Relaxed structures: P6/mmm LaCu2(10-11) on P-6m2 TaN(10-11)

1 cell of LaCu2(10-11) on 2 of TaN(10-11), with [1-210] along [11-2-3]; the film is strained by +2.5% and −4.1% in the plane and +1.9% along its normal. The learned potential PET-MAD placed the film on the substrate, for up to three pairs of terminations. DFT then relaxed up to 6 Å on each side of the interface, with the rest of the substrate held and the rest of the film rigid, and the same atoms of each slab alone.

The interface (10 Cu, 5 La, 14 N and 14 Ta atoms), relaxed in r2SCAN+rVV10:
43
Lattice="-1.4652 3.8392 0 -4.3957 -3.8392 0 0 0 38.4" pbc="T T F"
N -4.396 -0.853 6.747
N -1.466 -0.853 6.747
Ta -2.926 -2.346 6.994
Ta -1.46 1.493 6.994
N -4.395 -2.926 8.572
N -2.93 0.914 8.572
Ta -4.394 -0.731 8.871
Ta -1.464 -0.731 8.871
N -2.93 -1.25 10.493
N -1.465 2.589 10.493
Ta -4.395 -2.877 10.779
Ta -2.93 0.962 10.779
N -4.396 0.446 12.363
N -1.465 0.446 12.363
Ta -2.93 -1.194 12.68
Ta -1.465 2.646 12.68
N -4.395 -1.708 14.266
N -2.93 2.13 14.271
Ta -4.394 0.492 14.581
Ta -1.465 0.491 14.584
N -2.925 -0.024 16.182
N -1.465 3.827 16.162
Ta -4.395 -1.658 16.495
Ta -2.929 2.166 16.507
N -2.922 -2.158 17.987
N -1.468 1.706 18.079
Ta -4.407 -3.781 18.348
Ta -2.922 -0.019 18.43
Cu -4.385 1.028 20.323
La -1.329 2.13 20.978
Cu -2.65 -0.54 21.11
Cu -1.234 0.03 23.165
La -4.03 1.164 23.479
Cu -1.042 2.304 24.093
Cu -3.695 -0.871 25.771
La -0.702 0.251 26.241
Cu -3.574 1.371 26.71
Cu -1.951 1.976 28.502
La -3.333 -0.739 28.89
Cu -0.356 0.383 29.449
Cu -4.5 1.021 31.141
La -1.491 2.15 31.591
Cu -2.85 -0.552 31.831

The strained slab of P6/mmm LaCu2(10-11) alone (10 Cu and 5 La atoms), relaxed in r2SCAN+rVV10:
15
Lattice="-1.4652 3.8392 0 -4.3957 -3.8392 0 0 0 25.6" pbc="T T F"
Cu -4.354 1.189 7.109
La -1.324 2.329 7.425
Cu -2.725 -0.397 7.827
Cu -1.063 0.237 9.548
La -3.958 1.341 10.094
Cu -5.327 -1.367 10.531
Cu -3.66 -0.756 12.318
La -0.667 0.366 12.788
Cu -3.539 1.486 13.257
Cu -1.916 2.091 15.049
La -3.298 -0.623 15.436
Cu -0.322 0.498 15.996
Cu -4.465 1.136 17.688
La -1.457 2.265 18.138
Cu -2.815 -0.437 18.378
